Relaxed structures: amorphous Sb50S25Se25

A learned potential made each cell by melting and quenching, and DFT then relaxed it at 0 K.

A cell of the glass, with its volume free (25 S, 50 Sb and 25 Se atoms), relaxed in r2SCAN+rVV10:
100
Lattice="14.3719 0 0 0 14.3719 0 0 0 14.3719" pbc="T T T"
S 0.76 1.809 0.031
S 4.231 2.361 0.078
Se 9.348 6.805 0.341
Sb 3.042 9.075 0.253
Se 8.997 13.187 0.382
Sb 13.224 13.625 0.491
Sb 6.946 9.336 0.556
Se 2.739 13.315 0.868
Sb 5.111 4.448 1.108
Se 11.859 3.748 1.231
Sb 14.148 11.041 1.297
Se 7.559 3.404 1.369
S 6.081 0.17 1.642
S 5.313 10.904 1.623
S 13.628 6.931 1.832
Sb 11.549 9.986 1.987
Sb 10.857 14.369 1.957
Sb 3.812 1.074 2.215
S 1.149 3.984 2.538
S 2.991 7.107 2.681
Sb 10.237 6.563 2.781
Sb 13.267 4.885 3.128
S 6.484 6.98 3.322
Se 4.832 3.614 3.525
Sb 9.053 4.07 3.623
Sb 0.261 8.366 3.56
Sb 10.442 12.067 3.575
Sb 0.707 12.412 3.637
Sb 6.722 13.205 3.66
Sb 8.368 8.432 3.98
Sb 4.59 8.486 4.063
Sb 2.384 5.247 4.261
Se 12.842 0.73 4.36
Se 8.312 0.678 4.614
Se 2.372 10.628 4.683
Sb 1.009 1.142 4.761
S 4.76 14.14 4.875
Se 12.529 9.385 5.066
S 0.41 6.605 5.219
Sb 12.722 12.353 5.3
Sb 7.265 5.181 5.64
Sb 6.214 1.518 5.99
S 5.817 10.731 6.057
Sb 10.766 3.476 6.163
Se 8.821 7.256 6.242
Se 0.664 3.256 6.327
Se 4.412 7.23 6.332
S 1.164 13.853 6.587
Sb 3.579 11.388 7.001
Sb 3.156 3.872 7.16
S 8.57 3.717 7.342
S 12.086 5.121 7.414
Sb 2.47 8.674 7.416
Sb 8.772 12.645 7.548
Sb 13.162 8.638 7.566
Sb 11.522 1.191 7.753
S 3.743 1.664 8.001
Sb 7.117 10.271 8.135
Sb 6.433 14.133 8.215
S 0.215 10.518 8.257
Se 11.115 9.93 8.528
Sb 1.404 0.924 8.602
Se 1.667 4.98 8.975
Sb 12.616 12.011 8.995
Sb 12.828 3.403 9.115
S 5.371 5.242 9.193
Sb 9.585 5.928 9.311
Se 5.395 11.471 9.696
S 3.034 8.363 9.841
S 2.062 13.293 9.826
Sb 7.337 1.861 9.899
Se 9.692 12.688 10.014
Sb 10.067 0.94 10.307
Se 13.513 7.041 10.379
Sb 3.453 5.972 10.531
Se 10.737 4.05 10.767
Sb 7.093 6.253 10.775
Se 13.36 0.814 11.02
S 13.391 11.611 11.347
S 2.604 1.9 11.378
Se 9.785 7.699 11.351
Sb 5.282 9.488 11.437
Sb 0.334 8.954 11.659
Se 6.598 0.499 12.044
Sb 1.247 14.277 11.994
S 14.026 4.275 12.316
S 6.961 4.466 12.468
Sb 11.871 6.555 12.454
Se 3.338 10.88 12.64
Se 7.275 10.669 12.724
Sb 11.628 12.751 12.662
Sb 1.96 3.552 13.11
Sb 8.833 0.94 13.201
Se 1.642 7.32 13.304
Sb 12.931 2.41 13.437
S 12.74 8.78 13.429
Sb 10.65 10.235 13.632
Sb 9.072 4.268 13.789
S 5.152 7.841 14.075
Sb 5.019 12.647 14.239

A cell of the glass, with its volume free (25 S, 50 Sb and 25 Se atoms), relaxed in r2SCAN+rVV10:
100
Lattice="14.4196 0 0 0 14.4196 0 0 0 14.4196" pbc="T T T"
Se 3.745 2.286 0.36
Sb 1.924 12.869 0.508
S 10.065 11.689 0.62
S 10.317 1.56 0.724
Sb 4.407 4.859 0.666
Se 13.002 7.058 0.658
Sb 7.762 8.405 0.664
S 1.388 4.775 0.812
Sb 11.557 4.825 0.867
S 5.513 7.674 0.899
Se 4.266 11.573 0.913
Sb 7.705 12.358 1.005
Sb 0.448 2.59 1.442
Sb 8.033 1.756 1.748
Se 2.175 8.19 1.984
Se 12.998 10.421 2.056
S 12.89 3.621 2.55
Se 7.467 10.256 2.596
Sb 0.771 6.165 2.827
Sb 0.905 11.385 2.963
Sb 10.926 11.757 2.955
Se 8.135 13.859 3.141
Sb 3.859 0.792 3.195
Sb 12.319 14.317 3.173
S 5.592 2.568 3.288
Sb 7.827 5.936 3.498
Sb 10.025 7.888 3.749
Sb 3.97 8.134 3.867
Sb 4.869 10.889 3.947
Sb 9.147 3.358 3.955
Sb 1.558 2.308 4.121
Sb 3.067 4.762 4.342
Se 14.246 13.187 4.499
S 0.168 8.769 4.851
Sb 6.92 2.085 5.331
Se 11.63 6.575 5.318
Se 2.708 11.505 5.512
Sb 10.787 0.512 5.585
Se 4.506 0.176 5.722
Sb 9.267 9.958 5.734
S 11.728 10.496 5.793
S 5.997 9.759 5.985
Sb 6.803 6.462 6.119
Sb 2.275 8.939 6.133
S 12.626 2.025 6.389
Se 1.801 5.813 6.38
Sb 12.905 8.484 6.631
Sb 7.983 13.156 6.699
Sb 2.103 0.011 6.855
Sb 5.584 4.045 6.976
Se 9.289 3.247 7.274
Sb 5.508 11.76 7.364
Sb 9.273 6.278 7.631
Sb 11.647 13.064 7.758
S 2.383 2.296 8.017
Se 9.255 8.892 8.11
S 9.429 12.1 8.347
Sb 11.573 2.824 8.429
Se 6.88 0.449 8.503
S 0.362 10.684 8.687
S 14.254 14.285 8.697
Sb 2.767 5.483 8.825
S 3.074 13.213 8.811
Sb 7.417 3.439 9.222
S 0.805 6.945 9.323
Sb 5.065 7.357 9.279
S 3.609 9.379 9.323
Se 10.778 0.569 9.442
Sb 0.583 2.037 9.676
S 7.967 5.851 9.745
Se 6.545 11.038 9.707
S 11.699 5.987 10.05
Sb 4.166 1.064 10.161
Sb 0.917 12.595 10.19
Sb 1.314 9.097 10.403
Sb 7.611 13.726 10.714
Sb 4.294 11.301 11.028
Sb 10.738 8.009 11.072
Se 12.475 12.295 11.066
S 5.209 3.173 11.374
Sb 10.259 4.62 11.556
Se 1.993 1.212 11.684
S 5.15 6.893 11.699
S 8.482 1.596 11.805
S 5.337 13.87 11.829
Se 13.13 8.762 11.85
Sb 12.402 0.286 12.002
Sb 3.314 5.386 12.364
Sb 14.122 6.444 12.788
S 9.887 6.611 12.95
S 1.936 7.444 13.023
Se 12.278 3.629 13.096
Se 7.084 10.059 13.122
Sb 9.77 0.066 13.308
Sb 6.115 2.065 13.455
Sb 4.544 9.59 13.56
Se 1.111 10.807 13.552
Sb 12.969 11.353 13.719
Se 6.93 4.392 14.34
Se 13.465 13.829 14.392

A cell of the glass, with its volume free (25 S, 50 Sb and 25 Se atoms), relaxed in r2SCAN+rVV10:
100
Lattice="14.3559 0 0 0 14.3559 0 0 0 14.3559" pbc="T T T"
Se 11.827 4.003 0.316
Sb 9.62 5.551 0.374
S 6.949 0.359 0.551
Se 0.979 4.857 0.875
Sb 10.978 1.447 1.004
S 3.527 8.422 1.029
Sb 6.443 8.948 0.981
Se 4.019 2.688 1.095
Se 9.051 9.524 1.223
S 12.227 6.972 1.604
Sb 7.581 12.618 1.74
S 4.289 12.703 1.661
Sb 2.694 10.772 1.753
Se 10.107 13.158 1.97
S 6.854 6.826 2.248
Sb 13.54 9.002 2.19
S 13.914 12.193 2.32
Sb 0.412 0.138 2.459
Sb 2.01 3.1 2.586
Sb 8.927 2.626 2.67
Sb 12.675 4.829 2.713
Se 12.596 1.455 3.086
Sb 8.993 7.77 3.145
Sb 5.628 1.645 3.364
S 10.299 4.428 3.634
S 11.689 9.721 3.67
S 4.329 10.218 3.659
S 2.951 4.773 4.101
Sb 12.25 12.053 4.212
Se 7.12 13.674 4.185
Se 0.678 8.74 4.264
Sb 9.62 0.255 4.37
Sb 3.382 8.095 4.386
Se 3.481 0.692 4.511
S 6.148 3.292 5.131
Sb 7.5 9.39 5.081
Se 6.09 7.247 5.593
S 0.06 2.989 5.726
Se 12.35 6.202 5.81
Sb 0.39 14.178 5.859
Sb 12.011 3.668 6.29
Sb 2.086 4.243 6.346
Sb 9.64 11.706 6.388
Sb 13.989 11.422 6.484
Se 12.381 0.483 6.702
S 2.889 8.946 6.711
Sb 3.771 11.253 6.714
S 8.811 4.87 6.843
Sb 3.714 1.817 6.877
Se 8.994 1.044 6.962
Sb 0.265 7.063 6.985
Sb 9.505 8.868 7.079
Sb 7.284 3.016 7.429
Sb 7.351 13.186 7.451
S 1.885 0.352 7.751
S 5.923 10.705 7.755
Sb 5.427 7.902 8.073
S 13.399 8.894 8.141
Sb 11.85 12.643 8.066
Se 4.981 5.235 8.319
Sb 9.99 5.766 8.835
Se 11.675 3.67 8.913
Se 7.915 8.143 9.05
S 0.552 6.053 9.225
Sb 2.354 11.608 9.263
Sb 0.199 3.344 9.539
Se 8.262 13.159 9.895
Se 2.81 2.69 9.987
S 2.142 9.344 10.123
Se 13.812 0.693 10.219
Se 8.662 2.578 10.158
Sb 12.748 7.648 10.169
S 10.946 9.535 10.193
Sb 3.495 5.182 10.438
S 4.369 12.502 10.422
Sb 6.049 10.75 10.847
Sb 6.872 0.755 10.892
Sb 13.374 11.713 11.019
Sb 8.101 4.987 11.148
Sb 4.272 8.423 11.165
S 14.043 4.161 11.831
Sb 1.25 13.397 11.78
S 5.197 4.241 11.995
Sb 12.269 1.121 12.281
Se 10.319 6.314 12.26
Sb 9.81 9.051 12.271
Sb 14.147 9.244 12.254
Se 9.526 12.385 12.808
Se 6.592 7.624 13.026
Sb 8.705 0.525 13.148
Sb 1.649 3.374 13.146
S 6.141 11.413 13.286
Sb 2.68 7.321 13.352
S 2.375 11.522 13.411
Sb 12.074 12.716 13.367
Sb 4.299 13.048 13.558
Se 8.015 3.83 13.724
Se 11.923 9.435 13.74
Sb 0.282 0.865 13.886
Sb 5.069 5.644 14.018

A cell of the glass, with its volume free (25 S, 50 Sb and 25 Se atoms), relaxed in r2SCAN+rVV10:
100
Lattice="14.3016 0 0 0 14.3016 0 0 0 14.3016" pbc="T T T"
Se 12.633 7.161 0.211
Sb 3.397 1.682 0.489
Sb 3.064 12.003 0.5
S 13.416 11.862 0.573
S 9.436 2.086 0.66
Sb 8.009 12.665 0.729
Se 9.354 8.569 0.838
Sb 9.52 5.936 0.862
Sb 0.068 4.406 0.968
Sb 6.97 4.385 1.026
Se 2.13 7.391 1.008
S 4.667 5.29 1.133
Sb 11.442 0.804 1.244
Sb 7.204 1.106 1.619
Sb 4.6 7.641 1.878
Se 0.462 2.101 2.141
Se 10.203 13.011 2.173
Se 4.423 0.006 2.503
S 0.452 9.84 2.742
Sb 12.524 10.926 2.674
S 12.828 4.985 2.809
Se 5.725 10.588 3.089
S 7.315 5.69 3.417
Sb 1.382 12.906 3.647
S 11.333 1.597 3.725
Sb 9.705 3.563 3.681
Sb 8.244 8.41 3.847
Sb 3.697 3.727 4.005
Se 10.72 7.641 4.054
Sb 7.278 12.399 4.112
Sb 13.387 3.055 4.219
S 3.842 7.577 4.224
Se 13.151 12.987 4.171
S 9.149 10.783 4.678
Sb 7.591 1.939 4.762
Sb 4.088 1.008 4.951
Sb 0.989 8.981 5.012
S 1.642 0.49 5.197
Sb 6.255 4.435 5.266
Sb 5.023 9.529 5.427
Se 2.38 11.145 5.42
S 10.968 4.007 5.78
S 2.195 4.553 5.782
Se 7.185 8.135 6.25
Sb 10.553 6.469 6.439
S 13.367 10.07 6.411
S 6.385 12.19 6.402
Se 13.188 6.359 6.695
S 10.162 12.741 7.019
Sb 8.496 10.894 7.201
Se 12.891 1.255 7.373
Sb 13.849 12.451 7.377
Sb 3.743 5.497 7.498
S 1.891 7.956 7.705
Se 4.959 3.194 7.945
Sb 9.314 1.565 7.991
Sb 0.24 3.186 8.13
Se 10.738 9.011 8.08
Sb 3.35 12.503 8.084
Sb 13.639 8.347 8.28
S 4.718 10.435 8.503
Sb 7.81 4.948 8.552
Sb 11.462 12.257 9.066
Se 10.353 5.228 9.247
Se 1.291 11.245 9.25
Se 7.17 0.791 9.321
S 1.657 1.525 9.355
Sb 11.646 0.766 9.643
S 2.429 5.081 9.579
Sb 7.095 7.61 9.679
Sb 3.217 8.791 9.656
Sb 3.553 2.971 10.241
S 13.436 3.856 10.219
Sb 9.95 7.757 10.244
Sb 8.484 2.888 10.431
Sb 7.875 12.451 10.457
Sb 3.979 13.824 10.606
Sb 5.284 11.442 11.426
Sb 1.372 12.89 11.488
Se 9.124 10.258 11.588
Se 0.899 7.355 11.682
Se 12.825 10.127 11.686
Sb 14.239 2.144 11.794
Sb 12.137 5.966 12.28
Sb 6.605 6.976 12.419
Se 9.559 5.462 12.65
Sb 8.671 14.26 12.601
S 1.939 3.187 12.718
S 4.486 8.287 12.713
S 2.263 10.894 12.677
Se 11.277 13.667 12.668
Se 6.135 3.645 12.797
Sb 2.962 6.35 13.033
Sb 5.739 1.127 13.174
Se 12.525 3.525 13.495
Sb 0.099 9.053 13.516
Sb 7.54 9.467 13.526
Sb 11.347 11.218 13.552
S 5.286 12.41 13.821
S 1.904 14.093 14.123

A cell of the glass, with its volume free (25 S, 50 Sb and 25 Se atoms), relaxed in r2SCAN+rVV10:
100
Lattice="14.3717 0 0 0 14.3717 0 0 0 14.3717" pbc="T T T"
Sb 8.199 7.237 0.212
S 12.247 7.533 0.184
Sb 10.953 13.657 0.195
Sb 0.853 2.929 0.533
S 5.948 3.744 0.628
Se 4.092 11.944 0.7
S 10.206 1.557 0.837
S 9.426 4.83 0.922
Sb 10.934 9.64 0.885
S 1.585 5.847 0.995
Sb 5.513 6.162 1.179
Sb 6.921 11.885 1.318
Sb 13.638 13.77 1.436
Sb 14.27 7.654 1.599
Sb 11.674 3.369 1.96
Se 9.702 12.247 2.012
Se 6.767 0.294 2.075
S 4.948 8.853 2.425
Sb 7.491 3.594 2.543
Se 9.116 8.111 2.52
Sb 3.108 10.304 2.712
S 12.401 10.103 2.871
Se 13.325 1.447 3.015
S 13.039 5.735 3.022
Sb 3.08 0.727 3.34
S 6.6 5.724 3.368
Sb 5.46 1.991 4.219
Sb 11.191 6.844 4.202
Sb 9.873 0.69 4.287
Se 9.711 4.674 4.512
Sb 0.316 12.78 4.511
Sb 10.741 10.751 4.586
Sb 1.668 2.732 4.919
Se 4.071 11.257 4.886
Sb 6.415 9.711 5.02
Sb 7.198 14.107 5.103
S 10.945 13.122 5.471
Se 0.996 6.106 5.562
Se 3.941 3.605 5.802
Sb 0.721 10.255 5.858
Sb 2.683 13.669 5.919
Se 8.449 7.795 6.012
Se 4.817 8.064 6.322
Sb 10.416 3.012 6.411
Se 12.5 9.871 6.434
S 12.85 3.483 6.465
Sb 6.493 6.059 6.525
Sb 13.27 14.299 6.492
Sb 12.998 5.942 6.6
S 7.184 11.042 7.036
Se 1.241 1.261 7.168
S 7.159 2.807 7.32
Sb 2.506 6.134 7.698
Sb 7.75 0.493 7.823
Se 1.609 11.631 7.889
Sb 5.055 11.652 8.115
Sb 9.328 9.016 8.207
S 4.424 0.667 8.378
Se 10.231 6.531 8.606
Sb 13.326 12.174 8.572
S 10.51 12.581 8.729
Se 1.278 8.185 8.772
Sb 10.504 0.699 8.869
S 6.459 6.032 8.987
Se 1.088 4.532 9.236
Sb 4.076 2.929 9.324
Sb 13.786 6.494 9.382
Sb 7.84 4.012 9.507
Sb 4.837 9.243 9.729
Sb 5.889 13.795 9.966
S 11.695 4.088 10.399
Se 13.543 14.034 10.413
Sb 7.612 8.865 10.524
S 7.925 11.309 10.574
S 11.171 9.659 10.678
S 0.604 10.575 10.801
Se 9.318 0.972 11.105
Sb 1.91 1.972 11.103
Se 5.963 2.986 11.07
Sb 10.75 6.244 11.147
Sb 10.261 11.855 11.141
Sb 3.183 13.77 11.486
S 4.34 10.699 11.646
S 8.471 5.476 11.85
Sb 0.58 12.615 12.13
Sb 13.436 9.204 12.193
Sb 11.467 2.537 12.328
Se 4.343 6.828 12.451
Sb 1.796 6.536 12.973
S 2.544 3.33 13.118
Sb 8.889 3.428 13.306
S 7.2 12.888 13.485
Sb 4.433 9.275 13.641
Se 14.232 0.828 13.675
S 1.256 8.821 13.816
Se 7.096 9.64 13.834
Se 12.855 11.122 13.833
Sb 6.284 0.753 13.924
Se 12.982 4.222 14.125
Sb 3.472 0.011 14.273

A cell of the glass, with its volume free (25 S, 50 Sb and 25 Se atoms), relaxed in r2SCAN+rVV10:
100
Lattice="14.3537 0 0 0 14.3537 0 0 0 14.3537" pbc="T T T"
Sb 2.27 2.04 0.134
S 10.829 7.333 0.23
Sb 13.09 2.058 0.325
Sb 12.757 5.821 0.293
S 7.032 7.295 0.425
Se 6.815 3.605 0.682
Sb 4.34 12.702 0.662
Sb 0.525 7.756 0.82
Sb 4.511 8.868 0.754
Sb 13.532 12.9 0.807
Sb 7.907 11.466 0.863
Se 2.405 10.633 0.97
Se 7.033 13.862 1.376
S 1.571 4.925 1.674
S 0.034 0.49 1.982
Sb 11.094 9.078 2.032
Se 11.221 12.771 2.028
Se 11.08 2.235 2.061
Sb 8.355 6.057 2.127
Sb 4.303 2.223 2.205
Se 5.894 10.529 2.258
Sb 4.001 5.084 2.381
S 12.428 5.393 2.732
S 3.605 13.548 2.837
Se 3.585 8.006 2.985
Se 8.869 8.398 3.216
Sb 0.304 3.64 3.398
Sb 11.781 0.308 3.708
Sb 12.864 7.569 3.843
Sb 7.346 1.599 3.919
S 6.669 5.639 3.937
S 2.452 2.218 4.02
Sb 5.815 13.462 3.989
Se 0.085 10.96 4.262
Sb 8.709 11.91 4.404
Sb 6.02 7.889 4.843
Sb 9.998 4.438 5.02
Se 10.835 10.596 5.055
Sb 3.433 4.296 5.199
Sb 1.972 9.258 5.179
Se 0.985 5.263 5.316
S 3.855 10.788 5.289
Sb 9.394 0.16 5.419
Se 12.21 3.13 5.562
Sb 10.659 7.185 5.716
Sb 1.09 13.848 5.772
S 4.405 14.249 6.039
S 4.009 7.025 6.065
Se 6.396 2.732 6.156
Sb 13.2 10.867 6.54
Se 7.4 11.147 6.535
S 13.368 13.273 7.016
S 7.368 7.64 7.055
Sb 2.969 12.16 7.239
Sb 8.791 3.408 7.412
Sb 6.186 0.366 7.646
Sb 1.814 1.616 7.634
Sb 13.406 4.111 7.637
Sb 12.821 6.941 7.591
Se 1.328 10.025 7.696
Sb 9.451 10.111 7.785
Sb 4.371 7.385 8.496
Se 10.242 12.505 8.624
Sb 7.785 5.869 8.689
S 2.128 6.384 8.717
Se 11.195 3.769 9.139
S 5.421 5.205 9.063
Se 5.444 12.227 9.322
Sb 0.023 0.647 9.595
Sb 4.233 1.403 9.662
S 8.298 1.298 9.992
Sb 0.62 7.936 9.977
Se 7.896 9.709 9.966
Se 1.339 12.746 9.977
Sb 11.53 6.232 10.088
S 11.639 9.409 10.297
Sb 11.918 11.867 10.49
Sb 2.572 3.593 10.896
Sb 7.451 12.488 11.049
Se 13.867 5.887 11.227
Sb 3.689 13.272 11.167
Sb 10.443 1.122 11.495
S 0.73 2.123 11.486
Sb 6.524 1.966 11.588
Sb 2.801 8.698 11.784
Sb 9.653 9.364 11.868
Se 8.531 4.98 12
S 11.598 3.142 12.453
S 6.055 14.087 12.512
Se 10.389 11.791 12.643
S 3.888 3.119 12.962
Se 6.727 10.733 12.961
Sb 1.186 10.813 12.982
S 12.746 0.019 13.313
Sb 6.277 5.414 13.296
S 8.964 1.234 13.427
Se 2.366 6.824 13.496
S 13.724 9.279 13.599
S 2.528 14.044 13.772
Sb 9.536 3.576 13.994
